Relaxed structures: Pnma CoB(001) on P42/mnm TiO2(110)

4 cells of CoB(001) on 3 of TiO2(110), with [010] along [001]; the film is strained by −2.8% and −4.7% in the plane and +3.4% along its normal. The learned potential PET-MAD placed the film on the substrate, for up to three pairs of terminations. DFT then relaxed up to 6 Å on each side of the interface, with the rest of the substrate held and the rest of the film rigid, and the same atoms of each slab alone.

The interface (48 B, 48 Co, 72 O and 36 Ti atoms), relaxed in r2SCAN+rVV10:
204
Lattice="2.9574 0 0 0 19.463 0 0 0 44.8" pbc="T T F"
O 0.01 6.484 6.925
O 0.01 12.972 6.925
O 0.01 19.46 6.925
Ti 1.497 0.003 7.987
Ti 1.497 6.491 7.987
Ti 1.497 12.979 7.987
O 1.484 2.026 8.053
O 1.485 4.46 8.059
O 1.484 8.514 8.053
O 1.485 10.948 8.059
O 1.484 15.001 8.053
O 1.485 17.436 8.059
Ti 0.004 3.245 8.381
Ti 0.004 9.732 8.381
Ti 0.004 16.22 8.381
O 0 0.003 9.464
O 0 6.491 9.464
O 0 12.978 9.464
O 0 3.242 10.178
O 0 9.73 10.178
O 0 16.218 10.178
Ti 0.012 -0.001 11.316
Ti 0.012 6.487 11.316
Ti 0.012 12.974 11.316
O 1.478 1.298 11.425
O 1.478 5.187 11.424
O 1.478 7.786 11.425
O 1.478 11.675 11.424
O 1.478 14.273 11.425
O 1.478 18.162 11.424
Ti 1.478 3.243 11.536
Ti 1.478 9.731 11.536
Ti 1.478 16.218 11.536
O 0 3.244 12.712
O 0 9.732 12.712
O 0 16.219 12.712
O 0 0 13.416
O 0 6.488 13.416
O 0 12.975 13.416
Ti 1.479 0 14.686
O 1.479 1.974 14.686
Ti 0 3.244 14.686
O 1.479 4.514 14.686
Ti 1.479 6.488 14.686
O 1.479 8.462 14.686
Ti 0 9.732 14.686
O 1.479 11.001 14.686
Ti 1.479 12.975 14.686
O 1.479 14.949 14.686
Ti 0 16.219 14.686
O 1.479 17.489 14.686
O 0 0 15.956
O 0 6.488 15.956
O 0 12.975 15.956
O 0 3.244 16.66
O 0 9.732 16.66
O 0 16.219 16.66
Ti 0 0 17.93
O 1.479 1.27 17.93
Ti 1.479 3.244 17.93
O 1.479 5.218 17.93
Ti 0 6.488 17.93
O 1.479 7.758 17.93
Ti 1.479 9.732 17.93
O 1.479 11.705 17.93
Ti 0 12.975 17.93
O 1.479 14.245 17.93
Ti 1.479 16.219 17.93
O 1.479 18.193 17.93
O 0 3.244 19.2
O 0 9.732 19.2
O 0 16.219 19.2
O 0 0 19.904
O 0 6.488 19.904
O 0 12.975 19.904
Ti 1.479 6.447 21.109
Ti 0.017 9.713 21.107
Ti 1.479 12.97 21.142
Ti 0.023 16.21 21.12
O 1.451 1.937 21.178
Ti 0.001 3.218 21.17
O 1.449 4.539 21.154
O 1.486 8.468 21.162
O 1.489 11.023 21.224
O 1.499 14.941 21.178
O 1.494 17.481 21.176
Ti 1.51 19.446 21.156
O 2.938 6.543 22.471
O 0.022 13.047 22.534
O 2.952 19.359 22.542
O 2.843 3.257 23.059
O 0.043 9.664 23.163
O 0.078 16.205 23.163
Ti 2.889 6.486 24.288
Ti 1.529 9.705 24.33
Ti 0.015 0.015 24.418
Ti 1.311 3.24 24.388
O 1.402 5.275 24.445
Ti 0.071 12.915 24.367
Ti 1.565 16.207 24.389
O 1.463 1.244 24.461
O 1.539 11.649 24.472
O 1.448 7.77 24.64
O 1.561 14.124 24.833
O 1.538 18.165 24.882
O 2.775 3.301 25.55
O 0.101 16.039 25.646
O 0.071 9.849 25.777
B 0.183 10.491 27.033
Co 1.65 13.817 27.02
B 0.183 15.636 26.977
Co 1.68 18.606 26.988
Co 1.942 3.999 27.128
B 0.224 0.483 27.181
Co 1.744 8.794 27.209
B 0.314 5.453 27.295
B 0.193 12.637 27.852
Co 1.72 1.469 28.049
B 0.273 7.773 28.046
Co 1.673 11.257 28.039
B 0.207 17.447 28.023
B 0.296 2.863 28.108
Co 1.777 6.329 28.085
Co 1.674 16.114 28.138
B 1.685 13.018 28.935
B 1.699 17.858 29.034
B 1.764 3.211 29.072
Co 0.31 4.641 29.135
B 1.733 8.113 29.072
Co 0.235 9.557 29.103
Co 0.207 14.406 29.062
Co 0.229 19.242 29.082
B 1.709 10.596 30.046
Co 0.217 12.024 29.993
B 1.722 0.819 30.07
Co 0.26 2.233 30.072
B 1.752 5.699 30.091
Co 0.258 7.123 30.058
B 1.699 15.414 30.078
Co 0.223 16.854 30.065
B 0.237 10.265 31.046
B 0.241 0.481 31.071
Co 1.74 3.94 31.106
B 0.26 5.363 31.084
Co 1.721 8.833 31.095
Co 1.709 13.672 31.087
B 0.229 15.078 31.053
Co 1.715 18.541 31.095
Co 1.72 1.524 32.047
Co 1.72 6.39 32.047
Co 1.72 11.256 32.047
Co 1.72 16.121 32.047
B 0.242 2.922 32.066
B 0.242 7.788 32.066
B 0.242 12.654 32.066
B 0.242 17.52 32.066
B 1.72 3.255 33.083
Co 0.242 4.655 33.098
B 1.72 8.121 33.083
Co 0.242 9.521 33.098
B 1.72 12.987 33.083
Co 0.242 14.386 33.098
B 1.72 17.853 33.083
Co 0.242 19.252 33.098
Co 0.241 2.227 34.042
Co 0.241 7.092 34.042
Co 0.241 11.958 34.042
Co 0.241 16.824 34.042
B 1.72 0.823 34.065
B 1.72 5.689 34.065
B 1.72 10.554 34.065
B 1.72 15.42 34.065
B 0.241 0.473 35.062
Co 1.719 3.942 35.074
B 0.241 5.339 35.062
Co 1.719 8.808 35.074
B 0.241 10.204 35.062
Co 1.719 13.673 35.074
B 0.241 15.07 35.062
Co 1.719 18.539 35.074
Co 1.72 1.523 35.996
Co 1.72 6.389 35.996
Co 1.72 11.254 35.996
Co 1.72 16.12 35.996
B 0.241 2.943 36.081
B 0.241 7.809 36.081
B 0.241 12.675 36.081
B 0.241 17.54 36.081
B 1.72 3.295 37.12
Co 0.241 4.676 37.124
B 1.72 8.161 37.12
Co 0.241 9.542 37.124
B 1.72 13.027 37.12
Co 0.241 14.408 37.124
B 1.72 17.893 37.12
Co 0.241 19.273 37.124
B 1.719 0.794 37.937
Co 0.24 2.129 37.924
B 1.719 5.66 37.937
Co 0.24 6.995 37.924
B 1.719 10.526 37.937
Co 0.24 11.861 37.924
B 1.719 15.392 37.937
Co 0.24 16.727 37.924

The strained slab of Pnma CoB(001) alone (48 B and 48 Co atoms), relaxed in r2SCAN+rVV10:
96
Lattice="2.9574 0 0 0 19.463 0 0 0 24" pbc="T T F"
Co 1.724 4.052 6.603
Co 1.724 8.918 6.603
Co 1.724 13.784 6.603
Co 1.724 18.649 6.603
B 0.245 0.543 6.653
B 0.245 5.409 6.653
B 0.245 10.275 6.653
B 0.245 15.141 6.653
B 0.245 2.886 7.409
B 0.245 7.751 7.409
B 0.245 12.617 7.409
B 0.245 17.483 7.409
Co 1.724 1.496 7.457
Co 1.724 6.362 7.457
Co 1.724 11.228 7.457
Co 1.724 16.094 7.457
B 1.724 3.247 8.462
B 1.724 8.113 8.462
B 1.724 12.979 8.462
B 1.724 17.845 8.462
Co 0.245 4.664 8.557
Co 0.245 9.529 8.557
Co 0.245 14.395 8.557
Co 0.245 19.261 8.557
B 1.724 0.843 9.508
Co 0.245 2.262 9.457
B 1.724 5.709 9.508
Co 0.245 7.128 9.457
B 1.724 10.574 9.508
Co 0.245 11.994 9.457
B 1.724 15.44 9.508
Co 0.245 16.86 9.457
B 0.245 0.504 10.499
Co 1.724 3.949 10.53
B 0.245 5.37 10.499
Co 1.724 8.814 10.53
B 0.245 10.236 10.499
Co 1.724 13.68 10.53
B 0.245 15.101 10.499
Co 1.724 18.546 10.53
Co 1.723 1.528 11.476
B 0.246 2.926 11.495
Co 1.723 6.394 11.476
B 0.246 7.792 11.495
Co 1.723 11.259 11.476
B 0.246 12.658 11.495
Co 1.723 16.125 11.476
B 0.246 17.524 11.495
B 1.724 3.259 12.512
Co 0.245 4.659 12.527
B 1.724 8.125 12.512
Co 0.245 9.524 12.527
B 1.724 12.991 12.512
Co 0.245 14.39 12.527
B 1.724 17.856 12.512
Co 0.245 19.256 12.527
B 1.723 0.827 13.494
Co 0.244 2.23 13.471
B 1.723 5.692 13.494
Co 0.244 7.096 13.471
B 1.723 10.558 13.494
Co 0.244 11.962 13.471
B 1.723 15.424 13.494
Co 0.244 16.828 13.471
B 0.245 0.477 14.491
Co 1.722 3.946 14.502
B 0.245 5.342 14.491
Co 1.722 8.811 14.502
B 0.245 10.208 14.491
Co 1.722 13.677 14.502
B 0.245 15.074 14.491
Co 1.722 18.543 14.502
Co 1.723 1.527 15.425
Co 1.723 6.392 15.425
Co 1.723 11.258 15.425
Co 1.723 16.124 15.425
B 0.245 2.947 15.51
B 0.245 7.813 15.51
B 0.245 12.678 15.51
B 0.245 17.544 15.51
B 1.723 3.299 16.549
B 1.723 8.165 16.549
B 1.723 13.031 16.549
B 1.723 17.896 16.549
Co 0.244 4.68 16.553
Co 0.244 9.546 16.553
Co 0.244 14.412 16.553
Co 0.244 19.277 16.553
B 1.723 0.798 17.366
Co 0.244 2.133 17.352
B 1.723 5.664 17.366
Co 0.244 6.999 17.352
B 1.723 10.53 17.366
Co 0.244 11.865 17.352
B 1.723 15.396 17.366
Co 0.244 16.73 17.352

The interface (48 B, 48 Co, 72 O and 36 Ti atoms), relaxed in r2SCAN+rVV10:
204
Lattice="2.9574 0 0 0 19.463 0 0 0 44.8" pbc="T T F"
O 0.01 6.484 7.053
O 0.01 12.972 7.053
O 0.01 19.46 7.053
Ti 1.497 0.003 8.115
Ti 1.497 6.491 8.115
Ti 1.497 12.979 8.115
O 1.484 2.026 8.181
O 1.485 4.46 8.187
O 1.484 8.514 8.181
O 1.485 10.948 8.187
O 1.484 15.001 8.181
O 1.485 17.436 8.187
Ti 0.004 3.245 8.508
Ti 0.004 9.732 8.508
Ti 0.004 16.22 8.508
O 0 0.003 9.591
O 0 6.491 9.591
O 0 12.978 9.591
O 0 3.242 10.305
O 0 9.73 10.305
O 0 16.218 10.305
Ti 0.012 -0.001 11.443
Ti 0.012 6.487 11.443
Ti 0.012 12.974 11.443
O 1.478 1.298 11.552
O 1.478 5.187 11.552
O 1.478 7.786 11.552
O 1.478 11.675 11.552
O 1.478 14.273 11.552
O 1.478 18.162 11.552
Ti 1.478 3.243 11.664
Ti 1.478 9.731 11.664
Ti 1.478 16.218 11.664
O 0 3.244 12.84
O 0 9.732 12.84
O 0 16.219 12.84
O 0 0 13.544
O 0 6.488 13.544
O 0 12.975 13.544
Ti 1.479 0 14.814
O 1.479 1.974 14.814
Ti 0 3.244 14.814
O 1.479 4.514 14.814
Ti 1.479 6.488 14.814
O 1.479 8.462 14.814
Ti 0 9.732 14.814
O 1.479 11.001 14.814
Ti 1.479 12.975 14.814
O 1.479 14.949 14.814
Ti 0 16.219 14.814
O 1.479 17.489 14.814
O 0 0 16.083
O 0 6.488 16.083
O 0 12.975 16.083
O 0 3.244 16.788
O 0 9.732 16.788
O 0 16.219 16.788
Ti 0 0 18.057
O 1.479 1.27 18.057
Ti 1.479 3.244 18.057
O 1.479 5.218 18.057
Ti 0 6.488 18.057
O 1.479 7.758 18.057
Ti 1.479 9.732 18.057
O 1.479 11.705 18.057
Ti 0 12.975 18.057
O 1.479 14.245 18.057
Ti 1.479 16.219 18.057
O 1.479 18.193 18.057
O 0 3.244 19.327
O 0 9.732 19.327
O 0 16.219 19.327
O 0 0 20.031
O 0 6.488 20.031
O 0 12.975 20.031
Ti 0.016 3.241 21.199
Ti 0.007 16.219 21.224
O 1.485 1.988 21.332
O 1.483 4.536 21.288
Ti 1.479 6.5 21.255
O 1.483 8.446 21.267
Ti 0.003 9.734 21.262
O 1.483 11.002 21.334
Ti 1.484 12.989 21.306
O 1.482 14.96 21.289
O 1.483 17.479 21.331
Ti 1.612 19.446 21.368
O 0.002 6.518 22.634
O 0.002 13.059 22.6
O 0.002 19.415 22.662
O 2.957 3.316 23.213
O 0.015 9.618 23.242
O 2.957 16.163 23.284
Ti 1.478 3.211 24.333
O 1.485 11.662 24.403
Ti 0.006 6.45 24.477
Ti 1.492 9.793 24.451
Ti 1.478 16.166 24.464
O 1.477 1.324 24.552
O 1.482 5.206 24.649
Ti 0.001 12.926 24.574
Ti 2.957 0.042 24.77
O 1.485 7.749 24.765
O 1.477 18.152 24.823
O 1.48 14.209 24.861
O 2.955 3.166 25.791
O 0.029 9.777 25.813
O 2.954 16.131 25.847
Co 1.418 8.314 26.66
Co 1.472 13.507 26.797
Co 1.473 18.45 26.791
B 2.952 17.11 26.877
B 2.948 2.361 26.965
B 2.95 12.266 26.96
Co 1.467 3.825 27.075
B 2.918 7.129 27.07
Co 2.947 10.395 27.719
B 1.471 11.779 27.793
Co 2.949 0.656 27.854
B 1.469 2.003 27.891
B 1.453 6.778 27.898
Co 2.95 15.326 27.871
Co 2.938 5.462 28.018
B 1.472 16.765 27.957
B 1.466 9.386 28.823
B 1.471 14.281 28.832
Co 2.946 3.127 28.92
Co 2.947 7.999 28.862
Co 2.949 12.876 28.853
Co 2.949 17.747 28.866
B 1.47 19.149 28.87
B 1.464 4.523 29.004
B 2.946 9.761 29.823
B 2.949 14.63 29.847
B 2.948 0.016 29.892
Co 1.469 1.426 29.911
Co 1.469 11.16 29.859
Co 1.47 16.036 29.911
B 2.945 4.872 29.984
Co 1.466 6.298 29.955
Co 1.47 8.745 30.842
Co 1.47 13.588 30.838
B 2.947 2.43 30.912
Co 1.468 3.841 30.913
B 2.947 7.329 30.907
B 2.948 12.17 30.887
B 2.948 17.048 30.905
Co 1.469 18.463 30.868
Co 2.947 0.699 31.921
B 1.469 2.098 31.902
Co 2.947 5.565 31.921
B 1.469 6.963 31.902
Co 2.947 10.431 31.921
B 1.469 11.829 31.902
Co 2.947 15.296 31.921
B 1.469 16.695 31.902
Co 2.947 3.133 32.874
B 1.469 4.531 32.893
Co 2.947 7.999 32.874
B 1.469 9.397 32.893
Co 2.947 12.864 32.874
B 1.469 14.263 32.893
Co 2.947 17.73 32.874
B 1.469 19.129 32.893
B 2.947 0.009 33.899
Co 1.468 1.403 33.889
B 2.947 4.875 33.899
Co 1.468 6.269 33.889
B 2.947 9.741 33.899
Co 1.468 11.134 33.889
B 2.947 14.606 33.899
Co 1.468 16 33.889
B 2.946 2.465 34.878
Co 1.468 3.843 34.854
B 2.946 7.331 34.878
Co 1.468 8.709 34.854
B 2.946 12.196 34.878
Co 1.468 13.575 34.854
B 2.946 17.062 34.878
Co 1.468 18.441 34.854
Co 2.947 0.736 35.88
B 1.468 2.086 35.866
Co 2.947 5.601 35.88
B 1.468 6.951 35.866
Co 2.947 10.467 35.88
B 1.468 11.817 35.866
Co 2.947 15.333 35.88
B 1.468 16.683 35.866
Co 2.945 3.179 36.833
Co 2.945 8.044 36.833
Co 2.945 12.91 36.833
Co 2.945 17.776 36.833
B 1.466 4.391 37.216
B 1.466 9.256 37.216
B 1.466 14.122 37.216
B 1.466 18.988 37.216
B 2.946 0.106 37.826
Co 1.47 1.377 37.779
B 2.946 4.971 37.826
Co 1.47 6.242 37.779
B 2.946 9.837 37.826
Co 1.47 11.108 37.779
B 2.946 14.703 37.826
Co 1.47 15.974 37.779

The strained slab of Pnma CoB(001) alone (48 B and 48 Co atoms), relaxed in r2SCAN+rVV10:
96
Lattice="2.9574 0 0 0 19.463 0 0 0 24" pbc="T T F"
B 2.949 2.49 6.506
B 2.949 7.356 6.506
B 2.949 12.221 6.506
B 2.949 17.087 6.506
Co 1.47 3.767 6.607
Co 1.47 8.633 6.607
Co 1.47 13.499 6.607
Co 1.47 18.364 6.607
B 1.47 1.782 6.812
B 1.47 6.648 6.812
B 1.47 11.514 6.812
B 1.47 16.38 6.812
Co 2.949 0.714 7.485
Co 2.949 5.58 7.485
Co 2.949 10.446 7.485
Co 2.949 15.312 7.485
Co 2.949 3.2 8.464
B 1.47 4.522 8.528
Co 2.949 8.065 8.464
B 1.47 9.387 8.528
Co 2.949 12.931 8.464
B 1.47 14.253 8.528
Co 2.949 17.797 8.464
B 1.47 19.119 8.528
B 2.949 0.075 9.497
Co 1.47 1.45 9.524
B 2.949 4.941 9.497
Co 1.47 6.316 9.524
B 2.949 9.806 9.497
Co 1.47 11.182 9.524
B 2.949 14.672 9.497
Co 1.47 16.047 9.524
B 2.949 2.457 10.503
Co 1.47 3.859 10.477
B 2.949 7.323 10.503
Co 1.47 8.725 10.477
B 2.949 12.188 10.503
Co 1.47 13.591 10.477
B 2.949 17.054 10.503
Co 1.47 18.456 10.477
Co 2.949 0.703 11.524
B 1.471 2.102 11.506
Co 2.949 5.569 11.524
B 1.471 6.967 11.506
Co 2.949 10.434 11.524
B 1.471 11.833 11.506
Co 2.949 15.3 11.524
B 1.471 16.699 11.506
Co 2.949 3.137 12.477
B 1.471 4.535 12.496
Co 2.949 8.002 12.477
B 1.471 9.401 12.496
Co 2.949 12.868 12.477
B 1.471 14.267 12.496
Co 2.949 17.734 12.477
B 1.471 19.133 12.496
B 2.949 0.013 13.502
Co 1.47 1.407 13.492
B 2.949 4.879 13.502
Co 1.47 6.273 13.492
B 2.949 9.744 13.502
Co 1.47 11.138 13.492
B 2.949 14.61 13.502
Co 1.47 16.004 13.492
B 2.948 2.469 14.481
Co 1.47 3.847 14.457
B 2.948 7.335 14.481
Co 1.47 8.713 14.457
B 2.948 12.2 14.481
Co 1.47 13.579 14.457
B 2.948 17.066 14.481
Co 1.47 18.445 14.457
Co 2.949 0.74 15.483
B 1.469 2.09 15.469
Co 2.949 5.605 15.483
B 1.469 6.955 15.469
Co 2.949 10.471 15.483
B 1.469 11.821 15.469
Co 2.949 15.337 15.483
B 1.469 16.687 15.469
Co 2.946 3.182 16.436
Co 2.946 8.048 16.436
Co 2.946 12.914 16.436
Co 2.946 17.78 16.436
B 1.468 4.394 16.82
B 1.468 9.26 16.82
B 1.468 14.126 16.82
B 1.468 18.992 16.82
B 2.948 0.11 17.429
Co 1.471 1.381 17.382
B 2.948 4.975 17.429
Co 1.471 6.246 17.382
B 2.948 9.841 17.429
Co 1.471 11.112 17.382
B 2.948 14.707 17.429
Co 1.471 15.978 17.382
